Relaxed point defects in Bi2MgO5 (Pbca)

Each is one defect in a periodic cell, named by the atoms that it adds and removes. Nearby atoms may have rearranged, and its site needn't be the most stable one. Unless it was free, the lattice is the bulk crystal's, which may come from another functional.

Mg in place of one Bi atom (Bi31Mg17O80, charge -2, atomic moments summing to 0.9 μB), loosely relaxed in r2SCAN:
128
Lattice="-11.0113 0 0 -5.5056 0 10.1222 0 16.0309 0" pbc="T T T"
O -1.037 0.783 0.139
O -9.259 2.164 0.109
O -10.052 10.208 0.068
O -4.54 10.217 0.061
O -6.397 0.974 0.246
O -7.232 8.817 0.178
O -1.714 8.801 0.166
Bi -5.958 15.127 1.054
Bi -2.209 6.946 1.173
Bi -7.687 6.96 1.19
Bi -11.602 14.982 1.176
Mg -2.447 1.607 1.341
Bi -4.898 3.902 1.332
Mg -7.896 1.564 1.448
Bi -10.349 3.947 1.369
Bi -8.892 11.994 1.374
Bi -3.406 12.032 1.372
Mg -11.329 9.596 1.456
Mg -5.811 9.604 1.455
O -2.981 5.125 1.911
O -10.876 13.12 1.888
O -5.362 13.181 1.871
O -8.413 5.133 1.959
O -11.982 2.69 2.269
O -11.573 7.795 2.282
O -6.076 7.834 2.331
O -7.274 10.734 2.29
O -1.779 10.727 2.3
O -7.699 15.778 2.252
O -2.209 15.867 2.276
O -6.494 2.694 2.399
O -3.745 2.632 2.677
O -8.834 7.837 2.742
O -10.034 10.723 2.732
O -4.528 10.741 2.741
O -10.472 15.819 2.749
O -9.237 2.716 2.759
O -3.312 7.823 2.753
O -4.977 15.816 2.849
O -11.213 5.123 3.133
O -2.593 13.166 3.126
O -5.66 5.111 3.163
O -8.166 13.081 3.184
Mg -10.702 1.58 3.592
Mg -8.563 9.617 3.596
Mg -3.072 9.615 3.592
Bi -6.136 12.048 3.632
Mg -5.194 1.579 3.656
Bi -7.628 3.94 3.74
Bi -2.132 3.9 3.655
Bi -11.653 11.994 3.665
Bi -4.93 6.946 3.884
Bi -10.449 6.959 3.883
Bi -8.804 14.993 3.857
Bi -3.308 15.028 3.894
O -9.263 0.823 4.823
O -3.704 0.873 4.916
O -9.994 8.843 4.861
O -4.467 8.816 4.877
O -11.95 2.241 4.984
O -12.806 10.224 4.987
O -7.28 10.221 4.985
O -6.485 2.162 5.054
O -9.255 5.832 5.121
O -3.741 5.798 5.142
O -4.477 13.83 5.143
O -9.997 13.858 5.146
O -12.09 7.218 5.23
O -6.558 7.185 5.249
O -12.68 15.2 5.198
O -7.194 15.185 5.227
Bi -11.608 9.072 6.231
Bi -6.102 9.055 6.229
Bi -13.073 1.036 6.293
Bi -7.703 1.001 6.279
Bi -14.387 12.064 6.437
Bi -8.896 12.11 6.436
Bi -10.457 3.951 6.512
Bi -4.857 4.027 6.473
Mg -13.487 6.419 6.541
Mg -7.98 6.404 6.522
Mg -5.787 14.433 6.506
Mg -11.272 14.504 6.541
O -8.386 2.955 6.892
O -13.897 2.879 6.986
O -10.87 10.914 6.957
O -5.353 10.886 6.976
O -5.99 0.182 7.346
O -12.77 13.322 7.341
O -11.515 0.242 7.356
O -12.02 5.348 7.392
O -6.507 5.283 7.354
O -13.246 8.226 7.356
O -7.737 8.203 7.357
O -7.264 13.326 7.361
O -8.817 0.246 7.79
O -14.765 5.289 7.826
O -10.481 8.205 7.805
O -4.984 8.186 7.818
O -10.017 13.343 7.841
O -4.512 13.314 7.819
O -14.277 0.189 7.851
O -9.254 5.291 7.856
O -11.167 2.926 8.247
O -13.628 10.911 8.24
O -8.111 10.905 8.215
O -5.692 2.884 8.271
Bi -7.71 3.952 8.706
Mg -10.736 6.426 8.672
Mg -5.229 6.386 8.663
Bi -6.148 12.081 8.749
Mg -14.039 14.438 8.667
Mg -8.576 14.549 8.685
Bi -13.053 3.97 8.752
Bi -11.646 12.112 8.761
Bi -4.897 1.007 8.941
Mg -10.415 1.102 8.881
Bi -14.37 9.052 8.945
Bi -8.857 9.065 8.937
O -14.832 7.183 9.949
O -8.96 2.542 10.015
O -6.571 5.74 10.024
O -9.343 7.222 9.952
O -7.258 13.826 10.024
O -12.692 13.875 9.996
O -15.466 15.172 9.957
O -9.813 15.36 9.991
O -11.971 5.814 10.098

Mg in place of one O atom (Bi32Mg17O79, charge +2), loosely relaxed in r2SCAN:
128
Lattice="-11.0113 0 0 -5.5056 0 10.1222 0 16.0309 0" pbc="T T T"
O -6.629 0.82 0.029
O -0.866 5.831 0.015
O -9.962 10.277 0.047
O -7.191 13.754 0.03
O -3.784 2.15 0.139
O -1.662 8.844 0.132
O -7.156 8.859 0.107
O -4.443 10.192 0.054
O -1.171 0.68 0.217
Bi -7.636 7.017 1.109
Bi -11.586 14.911 1.077
Bi -6.007 15.041 1.107
Bi -10.437 4.201 1.217
Bi -2.138 7.018 1.182
Bi -4.772 3.976 1.328
Mg -11.265 9.638 1.415
Mg -5.783 9.648 1.428
Bi -8.904 12.047 1.4
Bi -3.336 11.999 1.409
Mg -2.49 1.461 1.543
Mg -7.72 1.591 1.483
O -8.424 5.206 1.819
O -2.843 5.172 1.984
O -10.919 13.155 1.979
O -11.942 2.805 2.193
O -6.004 7.834 2.224
O -5.139 13.458 2.204
O -9.125 2.724 2.257
O -6.357 2.733 2.279
O -11.528 7.866 2.295
O -1.746 10.732 2.292
O -7.271 10.791 2.253
O -7.561 15.87 2.318
O -4.766 0.077 2.474
O -2.041 15.686 2.559
O -8.755 7.873 2.699
O -3.303 7.874 2.697
O -10.022 10.731 2.743
O -4.544 10.747 2.739
O -10.391 15.935 2.666
O -3.659 2.765 2.793
O -11.066 5.149 3.03
O -5.71 5.152 3.1
Mg -10.5 1.819 3.329
O -2.636 13.03 3.265
O -8.171 13.175 3.279
Bi -7.617 4.021 3.535
Mg -5.151 1.675 3.622
Mg -8.532 9.642 3.569
Mg -3.055 9.629 3.581
Bi -2.069 3.984 3.663
Bi -11.628 11.93 3.736
Bi -6.141 11.983 3.732
Bi -10.354 7.01 3.824
Bi -4.912 6.987 3.829
Bi -3.623 14.838 3.786
Bi -8.739 15.106 3.867
Mg -11.71 15.63 4.104
O -9.08 1.092 4.661
O -12.064 1.563 4.655
O -3.975 0.652 4.885
O -9.905 8.83 4.88
O -4.432 8.83 4.855
O -10.368 14.361 4.938
O -6.374 2.342 5.048
O -9.168 5.775 4.994
O -3.679 5.799 4.989
O -12.748 10.192 4.954
O -7.288 10.263 4.994
O -4.756 13.731 5.095
O -11.976 7.158 5.199
O -6.55 7.248 5.168
O -13.028 14.962 5.339
O -7.201 15.298 5.286
Bi -13.343 0.937 6.224
Bi -7.609 1.158 6.239
Bi -11.567 9.035 6.209
Bi -6.057 9.08 6.2
Bi -10.356 4.073 6.381
Bi -4.957 4.096 6.446
Mg -13.475 6.443 6.425
Mg -7.976 6.484 6.426
Bi -8.831 12.024 6.443
Bi -14.342 12.126 6.426
Mg -5.775 14.526 6.594
Mg -11.31 14.427 6.692
O -13.887 2.887 6.81
O -10.826 10.895 6.922
O -5.311 10.939 6.887
O -8.425 2.964 6.966
O -11.561 0.274 7.266
O -12.014 5.312 7.297
O -13.207 8.207 7.306
O -7.703 8.244 7.306
O -7.24 13.332 7.346
O -6.058 0.293 7.434
O -6.524 5.458 7.363
O -12.742 13.304 7.484
O -8.839 0.229 7.7
O -9.284 5.378 7.662
O -14.338 0.051 7.773
O -14.728 5.368 7.759
O -10.461 8.22 7.815
O -4.954 8.266 7.801
O -9.989 13.308 7.773
O -4.488 13.32 7.811
O -8.086 10.897 8.122
O -11.101 3.004 8.219
O -5.736 3.093 8.24
O -13.558 10.903 8.157
Bi -13.125 4.112 8.645
Mg -10.711 6.431 8.616
Mg -5.198 6.484 8.631
Mg -8.519 14.472 8.604
Bi -7.633 4.151 8.704
Bi -11.586 11.98 8.734
Bi -6.097 12.055 8.699
Mg -14.032 14.39 8.741
Bi -10.426 1.108 8.853
Bi -8.809 9.034 8.908
Bi -14.316 9.091 8.898
Bi -15.901 1.108 9.012
O -9.971 15.255 9.811
O -9.205 7.116 9.868
O -14.79 7.249 9.909
O -12.017 5.785 9.963
O -7.35 13.742 10.047
O -15.453 15.092 9.973

Mg in place of one O atom (Bi32Mg17O79, charge +4), loosely relaxed in r2SCAN:
128
Lattice="-11.0113 0 0 -5.5056 0 10.1222 0 16.0309 0" pbc="T T T"
O -3.716 2.181 0.013
O -9.251 2.21 0.054
O -4.454 10.313 0.117
O -6.514 0.848 0.189
O -1.05 0.764 0.165
O -1.621 8.781 0.173
O -7.22 8.816 0.278
Bi -7.663 6.908 1.236
Bi -2.224 6.916 1.174
Bi -11.559 14.956 1.175
Bi -6.03 15.063 1.197
Bi -10.451 3.871 1.337
Bi -4.923 3.925 1.304
Mg -2.483 1.527 1.43
Mg -7.979 1.592 1.434
Mg -11.219 9.567 1.443
Bi -8.91 12.054 1.426
Mg -5.697 9.62 1.476
Bi -3.254 12.03 1.48
O -8.515 5.133 1.928
O -2.996 5.11 1.905
O -5.317 13.205 1.935
O -10.861 13.11 1.959
O -7.135 10.852 2.211
O -2.25 15.735 2.236
O -7.732 15.814 2.234
O -12.039 2.641 2.308
O -6.53 2.711 2.318
O -1.689 10.672 2.324
O -11.702 7.831 2.368
O -3.5 7.895 2.549
O -6.322 8.017 2.55
O -9.27 2.697 2.743
O -3.801 2.677 2.696
O -9.896 10.614 2.743
O -8.974 7.81 2.801
O -4.471 10.781 2.795
O -10.492 15.845 2.77
O -4.966 15.848 2.812
O -5.808 5.247 2.944
O -11.256 5.041 3.178
Mg -8.162 9.511 3.226
O -8.142 13.157 3.227
O -2.587 13.084 3.333
Mg -3.053 9.577 3.545
Mg -10.752 1.603 3.626
Mg -5.233 1.603 3.628
Bi -6.068 12.092 3.63
Bi -7.674 3.939 3.666
Bi -2.226 3.882 3.688
Bi -11.55 11.872 3.747
Bi -10.538 6.845 3.791
Bi -4.939 6.927 3.826
Bi -3.309 15.003 3.899
Bi -8.843 15.059 3.855
O -3.783 0.84 4.865
O -9.296 0.862 4.864
O -3.613 5.772 4.92
O -4.41 8.753 4.863
O -6.506 2.225 5.017
O -13.061 10.354 5.048
O -11.995 2.221 5.055
O -7.564 9.832 5.061
O -10.052 13.91 5.141
O -9.334 6.008 5.206
O -11.933 7.56 5.227
O -4.535 13.837 5.162
O -7.243 15.204 5.245
O -6.419 7.041 5.346
O -12.731 15.234 5.262
O -10.465 10.59 5.923
Bi -6 8.956 6.22
Bi -8.831 12.37 6.241
Bi -7.689 1.049 6.253
Bi -13.211 1.06 6.268
Mg -8.973 9.388 6.348
Bi -3.434 12.142 6.315
Bi -10.384 4.005 6.437
Mg -13.484 6.34 6.426
Bi -4.941 4.005 6.49
Bi -12.031 9.295 6.487
Mg -11.35 14.486 6.515
Mg -5.794 14.488 6.544
Mg -7.913 6.327 6.572
O -5.404 10.895 6.795
O -13.98 2.87 7.014
O -8.42 2.863 7.026
O -12 5.293 7.272
O -7.741 8.169 7.335
O -11.634 0.175 7.426
O -6.093 0.2 7.391
O -12.795 13.299 7.372
O -7.269 13.382 7.382
O -6.496 5.266 7.462
O -13.171 7.909 7.565
O -10.37 8.448 7.625
O -14.383 0.138 7.772
O -8.864 0.142 7.758
O -14.758 5.326 7.763
O -9.264 5.301 7.815
O -10.038 13.315 7.781
O -4.945 8.209 7.871
O -13.225 10.552 7.92
O -8.28 10.715 7.865
O -4.544 13.231 7.891
O -11.184 2.891 8.186
O -5.679 2.882 8.252
Mg -10.769 6.526 8.521
Bi -13.146 4.082 8.713
Mg -5.204 6.391 8.706
Bi -6.18 11.993 8.665
Mg -14.086 14.432 8.676
Mg -8.507 14.47 8.71
Bi -7.685 4.015 8.796
Bi -10.426 1.046 8.902
Bi -4.927 1.029 8.946
Bi -11.628 12.268 8.859
Bi -14.318 8.977 9.021
Bi -8.793 9.082 9.093
O -9.354 7.23 9.891
O -9.956 15.195 9.933
O -11.989 5.877 10.009
O -12.677 13.83 10.004
O -7.189 13.764 10.027
O -15.417 15.214 9.983
O -6.487 5.792 10.115
O -14.849 7.197 10.052
O -15.483 10.309 10.09

Mg in place of one O atom (Bi32Mg17O79, charge -2), loosely relaxed in r2SCAN:
128
Lattice="-11.0113 0 0 -5.5056 0 10.1222 0 16.0309 0" pbc="T T T"
O -10.039 10.279 0.007
O -6.569 0.983 0.146
O -9.258 2.229 0.108
O -3.67 2.185 0.064
O -1.618 8.813 0.123
O -4.466 10.313 0.123
O -0.998 0.77 0.183
O -7.243 8.897 0.235
Bi -2.12 6.935 1.202
Bi -7.609 6.958 1.206
Bi -11.584 14.955 1.199
Bi -6.212 14.981 1.203
Bi -4.846 3.931 1.31
Bi -10.387 4.021 1.414
Mg -5.743 9.684 1.45
Bi -8.915 12.06 1.376
Mg -2.433 1.565 1.47
Mg -7.916 1.73 1.462
Mg -11.253 9.585 1.456
Bi -3.3 12.054 1.491
O -8.345 5.046 1.814
O -2.897 5.109 1.904
O -10.851 13.145 1.953
O -5.124 13.205 2.128
O -7.162 10.878 2.218
O -11.996 2.71 2.318
O -6.442 2.776 2.333
O -11.584 7.807 2.262
O -1.702 10.67 2.303
O -2.238 15.787 2.261
O -7.695 0.145 2.536
O -6.14 8.039 2.471
O -8.802 7.74 2.697
O -3.342 7.835 2.691
O -3.745 2.724 2.758
O -9.248 2.798 2.817
O -9.92 10.583 2.764
O -4.5 10.726 2.805
O -10.517 15.911 2.754
O -4.947 15.886 2.767
O -5.73 5.3 2.894
O -8.029 13.336 3.045
O -11.178 5.161 3.2
Mg -8.223 9.518 3.197
O -2.56 13.118 3.323
Mg -3.067 9.598 3.54
Mg -5.235 1.604 3.605
Mg -10.72 1.654 3.632
Bi -6.053 12.098 3.643
Bi -2.129 3.964 3.705
Bi -7.616 4.061 3.676
Bi -4.905 6.958 3.839
Bi -11.583 11.848 3.799
Bi -8.853 15.148 3.839
Bi -3.396 15.004 3.853
Bi -10.507 7.003 4.018
O -3.82 0.85 4.922
O -4.418 8.777 4.932
O -13.104 10.509 4.941
O -9.359 0.884 4.968
O -12.043 2.216 5.004
O -6.506 2.183 5.015
O -7.643 9.794 5.038
O -10.114 13.914 4.979
O -3.8 5.694 5.065
O -4.613 13.872 5.141
O -9.173 5.637 5.2
O -12.378 7.324 5.194
O -12.762 15.247 5.188
O -6.477 7.044 5.264
O -7.348 15.144 5.361
O -10.361 10.873 5.935
Bi -8.815 12.444 6.122
Bi -6.088 8.929 6.219
Bi -3.512 12.02 6.248
Bi -13.2 1.02 6.253
Bi -7.68 1.048 6.281
Bi -10.304 4.02 6.416
Bi -12.141 9.151 6.387
Mg -9.056 9.487 6.371
Mg -11.367 14.475 6.417
Bi -4.897 3.928 6.5
Mg -13.524 6.305 6.48
Mg -7.892 6.27 6.55
Mg -5.816 14.456 6.601
O -5.556 10.875 6.815
O -8.351 2.917 7.003
O -13.931 2.799 7.104
O -12.802 13.197 7.086
O -11.564 0.185 7.345
O -11.965 5.29 7.306
O -7.795 8.147 7.27
O -6.011 0.216 7.382
O -6.451 5.226 7.423
O -7.273 13.416 7.507
O -10.052 13.383 7.649
O -13.313 7.852 7.666
O -10.29 8.407 7.703
O -14.3 0.063 7.827
O -14.739 5.226 7.809
O -8.786 0.231 7.858
O -9.236 5.296 7.879
O -5.06 8.186 7.889
O -13.59 10.608 7.893
O -8.265 10.723 7.892
O -4.592 13.187 7.858
O -11.107 2.9 8.241
O -5.657 2.836 8.282
Bi -11.684 12.016 8.505
Mg -10.697 6.534 8.56
Mg -14.115 14.26 8.622
Mg -5.162 6.353 8.682
Bi -6.26 11.971 8.678
Mg -8.592 14.463 8.711
Bi -13.051 4.048 8.759
Bi -7.642 4.001 8.818
Bi -15.866 0.996 8.983
Bi -10.454 1.039 8.973
Bi -14.407 8.964 9.022
Bi -8.812 9.064 9.102
O -12.818 13.272 9.782
O -10.018 15.219 9.892
O -6.491 5.786 10.034
O -11.932 5.912 9.993
O -14.839 7.143 10.033
O -9.307 7.211 10.007
O -15.395 15.146 10.003
O -7.301 13.8 10.113

Mg in place of one O atom (Bi32Mg17O79, charge +3, atomic moments summing to 0.9 μB), loosely relaxed in r2SCAN:
128
Lattice="-11.0113 0 0 -5.5056 0 10.1222 0 16.0309 0" pbc="T T T"
O -9.235 2.204 0.045
O -3.711 2.17 0.015
O -4.455 10.328 0.114
O -6.519 0.834 0.186
O -1.045 0.766 0.168
O -1.629 8.799 0.152
O -7.23 8.834 0.287
Bi -7.66 6.906 1.233
Bi -2.214 6.926 1.174
Bi -11.562 14.955 1.174
Bi -6.036 15.055 1.197
Bi -10.445 3.882 1.346
Bi -4.919 3.931 1.312
Mg -2.48 1.53 1.436
Mg -7.976 1.591 1.435
Mg -11.235 9.568 1.437
Bi -8.921 12.046 1.424
Mg -5.697 9.623 1.47
Bi -3.257 12.034 1.473
O -8.492 5.087 1.897
O -2.99 5.11 1.904
O -5.325 13.206 1.944
O -10.855 13.115 1.953
O -7.137 10.851 2.215
O -2.249 15.74 2.24
O -7.734 15.811 2.236
O -12.04 2.637 2.312
O -6.524 2.701 2.316
O -11.695 7.825 2.337
O -1.694 10.683 2.312
O -6.287 8.018 2.546
O -3.483 7.898 2.566
O -9.271 2.683 2.74
O -3.797 2.678 2.697
O -9.9 10.602 2.745
O -8.935 7.772 2.797
O -4.476 10.788 2.792
O -10.493 15.846 2.767
O -4.967 15.85 2.806
O -5.793 5.234 2.954
O -11.245 5.032 3.175
Mg -8.16 9.493 3.216
O -8.142 13.156 3.228
O -2.59 13.091 3.326
Mg -3.058 9.588 3.546
Mg -10.751 1.602 3.625
Mg -5.23 1.606 3.623
Bi -6.075 12.087 3.635
Bi -7.677 3.946 3.655
Bi -2.212 3.895 3.684
Bi -10.533 6.851 3.827
Bi -4.929 6.932 3.828
Bi -11.553 11.867 3.754
Bi -3.314 15.002 3.898
Bi -8.848 15.054 3.854
O -3.784 0.839 4.865
O -9.298 0.853 4.867
O -3.615 5.772 4.935
O -4.405 8.764 4.878
O -6.498 2.21 5.021
O -13.059 10.405 5.019
O -11.989 2.215 5.055
O -7.572 9.835 5.053
O -10.068 13.911 5.128
O -9.301 5.915 5.219
O -4.544 13.844 5.16
O -6.416 7.033 5.34
O -11.975 7.557 5.262
O -12.735 15.235 5.261
O -7.25 15.196 5.25
O -10.454 10.617 5.913
Bi -6.009 8.956 6.222
Bi -8.825 12.372 6.227
Bi -7.686 1.048 6.256
Bi -13.208 1.064 6.268
Mg -8.984 9.394 6.342
Bi -14.446 12.141 6.319
Bi -10.369 4.012 6.439
Mg -13.475 6.361 6.432
Bi -4.931 4.007 6.482
Bi -12.049 9.311 6.481
Mg -11.351 14.486 6.513
Mg -7.906 6.315 6.571
Mg -5.796 14.482 6.553
O -5.409 10.91 6.793
O -13.976 2.869 7.014
O -8.416 2.855 7.034
O -11.991 5.299 7.275
O -7.758 8.166 7.317
O -11.631 0.175 7.424
O -6.093 0.194 7.398
O -12.793 13.311 7.372
O -7.267 13.384 7.392
O -6.489 5.256 7.458
O -13.206 7.932 7.58
O -10.367 8.46 7.635
O -14.382 0.134 7.767
O -8.865 0.135 7.759
O -14.754 5.326 7.762
O -9.257 5.291 7.841
O -10.037 13.311 7.767
O -4.979 8.222 7.887
O -13.238 10.589 7.923
O -8.276 10.725 7.852
O -4.545 13.233 7.897
O -11.188 2.887 8.199
O -5.671 2.876 8.242
Mg -10.758 6.53 8.528
Bi -13.137 4.09 8.719
Mg -5.2 6.394 8.706
Bi -6.185 11.98 8.659
Mg -14.088 14.431 8.675
Mg -8.514 14.46 8.705
Bi -7.671 4.012 8.807
Bi -10.426 1.047 8.903
Bi -4.921 1.033 8.945
Bi -11.633 12.263 8.851
Bi -14.335 8.986 9.033
Bi -8.802 9.084 9.083
O -9.357 7.235 9.906
O -9.966 15.183 9.927
O -11.982 5.871 10
O -12.687 13.822 10.007
O -7.205 13.768 10.038
O -15.419 15.212 9.979
O -6.501 5.788 10.092
O -14.852 7.194 10.053
O -15.507 10.333 10.1

Mg in place of one O atom (Bi32Mg17O79, charge -1, atomic moments summing to 0.9 μB), loosely relaxed in r2SCAN:
128
Lattice="-11.0113 0 0 -5.5056 0 10.1222 0 16.0309 0" pbc="T T T"
O -3.672 2.192 0.049
O -6.564 0.987 0.147
O -9.263 2.252 0.1
O -1.646 8.844 0.124
O -4.478 10.325 0.105
O -0.998 0.775 0.179
O -7.257 8.898 0.28
Bi -7.604 6.933 1.215
Bi -2.14 6.944 1.183
Bi -11.574 14.957 1.187
Bi -6.199 14.995 1.204
Bi -4.857 3.921 1.305
Bi -10.403 4.015 1.42
Bi -8.917 12.067 1.403
Mg -2.442 1.553 1.458
Mg -7.926 1.728 1.455
Mg -11.251 9.58 1.458
Mg -5.718 9.667 1.459
Bi -3.281 12.028 1.521
O -8.356 5.039 1.82
O -2.915 5.114 1.885
O -10.883 13.12 1.947
O -5.109 13.17 2.121
O -11.593 7.794 2.237
O -7.138 10.883 2.209
O -2.261 15.746 2.219
O -12.005 2.695 2.316
O -6.452 2.768 2.338
O -1.684 10.649 2.356
O -7.728 0.121 2.51
O -6.155 8.035 2.489
O -3.75 2.709 2.74
O -8.804 7.734 2.695
O -3.36 7.846 2.665
O -9.259 2.79 2.811
O -9.899 10.578 2.768
O -4.472 10.707 2.818
O -10.541 15.883 2.78
O -4.948 15.87 2.799
O -5.74 5.295 2.904
O -8.044 13.303 3.089
O -11.202 5.158 3.219
Mg -8.189 9.503 3.176
O -2.562 13.089 3.368
Mg -10.726 1.647 3.633
Mg -5.233 1.603 3.609
Mg -3.035 9.567 3.582
Bi -7.627 4.047 3.681
Bi -2.145 3.955 3.696
Bi -6.05 12.083 3.651
Bi -4.896 6.949 3.83
Bi -11.563 11.853 3.786
Bi -8.854 15.144 3.85
Bi -3.379 15.007 3.862
Bi -10.482 7.002 3.993
O -3.808 0.854 4.918
O -4.4 8.761 4.937
O -9.354 0.888 4.962
O -12.035 2.228 5.013
O -6.492 2.191 5.025
O -3.728 5.722 5.026
O -7.62 9.778 5.025
O -13.098 10.505 5.007
O -10.082 13.907 5.03
O -9.154 5.648 5.183
O -12.371 7.515 5.229
O -4.59 13.867 5.165
O -12.75 15.248 5.189
O -6.447 7.038 5.289
O -7.326 15.163 5.343
O -10.446 10.694 5.926
Bi -6.062 8.931 6.22
Bi -3.52 12.066 6.245
Bi -8.848 12.387 6.192
Bi -13.197 1.032 6.253
Bi -7.677 1.059 6.279
Mg -9.033 9.406 6.331
Bi -10.302 4.021 6.398
Mg -11.37 14.479 6.431
Bi -4.892 3.945 6.484
Mg -13.512 6.361 6.47
Bi -12.137 9.241 6.456
Mg -7.885 6.26 6.55
Mg -5.829 14.468 6.581
O -5.537 10.875 6.81
O -8.353 2.922 6.997
O -13.944 2.812 7.088
O -12.817 13.219 7.135
O -11.575 0.186 7.35
O -11.968 5.308 7.267
O -7.783 8.137 7.285
O -6.03 0.206 7.398
O -6.447 5.226 7.424
O -7.303 13.381 7.431
O -10.328 8.398 7.638
O -13.244 7.872 7.717
O -10.065 13.361 7.68
O -14.315 0.079 7.819
O -8.8 0.227 7.834
O -14.734 5.261 7.782
O -8.303 10.711 7.843
O -9.237 5.296 7.869
O -5.026 8.184 7.884
O -13.535 10.591 7.9
O -4.609 13.199 7.867
O -11.117 2.91 8.222
O -5.654 2.846 8.255
Mg -10.721 6.522 8.531
Bi -11.708 12.059 8.598
Mg -14.13 14.293 8.631
Bi -13.06 4.065 8.73
Mg -5.166 6.35 8.679
Bi -6.248 11.974 8.68
Mg -8.581 14.478 8.702
Bi -7.645 4.003 8.814
Bi -15.871 1.016 8.975
Bi -10.457 1.048 8.965
Bi -14.4 8.96 9.055
Bi -8.829 9.07 9.082
O -12.869 13.312 9.825
O -10.011 15.221 9.876
O -6.512 5.801 10.017
O -11.935 5.906 9.987
O -14.835 7.133 10.034
O -9.34 7.233 9.967
O -7.23 13.803 10.026
O -15.384 15.167 10.011
O -15.555 10.299 10.115

Bi in place of one Mg atom (Bi33Mg15O80, charge +1), loosely relaxed in r2SCAN:
128
Lattice="-11.0113 0 0 -5.5056 0 10.1222 0 16.0309 0" pbc="T T T"
O -4.563 10.245 0.01
O -9.259 2.215 0.072
O -3.748 2.193 0.063
O -6.552 0.804 0.172
O -1.048 0.813 0.179
O -7.207 8.832 0.152
O -1.798 8.777 0.197
Bi -2.353 6.889 1.145
Bi -7.756 7.01 1.174
Bi -11.579 14.999 1.186
Bi -6.072 14.988 1.184
Mg -7.974 1.589 1.448
Mg -2.473 1.577 1.45
Bi -4.916 3.911 1.365
Bi -10.424 3.953 1.422
Bi -3.339 12.005 1.359
Bi -11.019 9.404 1.468
Mg -5.772 9.581 1.451
Bi -8.729 12.157 1.452
O -2.95 5.046 1.905
O -5.291 13.138 1.896
O -8.514 5.229 2.013
O -10.808 13.181 1.951
O -12.025 2.68 2.327
O -6.519 2.698 2.32
O -1.672 10.722 2.311
O -7.2 10.755 2.309
O -7.708 15.85 2.295
O -2.209 15.829 2.298
O -6.269 7.894 2.438
O -11.811 7.555 2.467
O -9.074 7.962 2.595
O -9.248 2.707 2.744
O -3.775 2.674 2.744
O -3.496 7.841 2.65
O -4.45 10.71 2.722
O -4.959 15.838 2.756
O -10.451 15.871 2.751
O -9.858 10.885 2.909
O -5.708 5.142 3.119
O -2.582 13.134 3.145
O -7.964 13.219 3.199
O -11.136 4.981 3.3
Mg -10.718 1.604 3.622
Mg -5.233 1.577 3.622
Mg -8.469 9.583 3.64
Mg -3.045 9.555 3.591
Bi -2.167 3.906 3.721
Bi -7.648 3.966 3.705
Bi -6.024 11.976 3.691
Bi -11.601 12.072 3.722
Bi -10.434 6.87 3.949
Bi -5.004 6.971 3.899
Bi -8.821 15.039 3.889
Bi -3.328 14.996 3.873
O -9.975 8.785 4.844
O -3.795 0.811 4.886
O -9.293 0.851 4.898
O -4.479 8.828 4.873
O -11.999 2.205 5.016
O -6.465 2.223 5.033
O -12.766 10.188 4.956
O -7.272 10.242 5.044
O -9.161 5.78 5.136
O -3.778 5.817 5.113
O -10.035 13.829 5.059
O -4.535 13.835 5.087
O -12.716 15.207 5.232
O -7.201 15.248 5.247
O -12.038 7.143 5.282
O -6.598 7.226 5.27
Bi -13.186 1.032 6.25
Bi -11.59 9.052 6.209
Bi -7.661 1.056 6.263
Bi -6.078 9.076 6.261
Bi -14.343 12.093 6.391
Bi -8.813 12.071 6.403
Bi -10.391 4.007 6.464
Bi -4.909 4.037 6.458
Mg -13.48 6.359 6.5
Mg -11.273 14.445 6.497
Mg -5.773 14.459 6.505
Mg -7.971 6.421 6.572
O -10.766 10.884 6.922
O -13.937 2.882 6.963
O -8.411 2.889 6.985
O -5.297 10.924 6.951
O -13.176 8.113 7.342
O -11.55 0.179 7.357
O -6.039 0.19 7.378
O -12.021 5.255 7.372
O -6.506 5.301 7.388
O -7.694 8.202 7.406
O -12.741 13.336 7.359
O -7.23 13.345 7.363
O -14.294 0.195 7.836
O -8.792 0.191 7.824
O -14.769 5.308 7.847
O -9.272 5.295 7.844
O -10.469 8.185 7.767
O -4.944 8.227 7.809
O -9.982 13.327 7.77
O -4.466 13.323 7.797
O -13.409 10.805 7.979
O -11.176 2.86 8.216
O -5.676 2.877 8.222
O -8.074 10.904 8.186
Mg -10.794 6.414 8.641
Bi -13.171 4.015 8.748
Mg -5.242 6.446 8.67
Bi -11.57 12.043 8.682
Bi -6.079 12.085 8.726
Mg -14.023 14.442 8.669
Mg -8.524 14.438 8.663
Bi -7.645 4.038 8.765
Bi -14.255 9.077 8.826
Bi -10.429 1.023 8.939
Bi -8.892 9.082 8.894
Bi -4.921 1.038 8.95
O -9.44 7.228 9.93
O -15.357 10.462 9.918
O -15.466 15.202 9.941
O -9.966 15.194 9.933
O -12.113 5.837 10.036
O -6.56 5.839 10.041
O -14.94 7.358 9.992
O -12.794 13.808 10.107
O -7.273 13.823 10.091
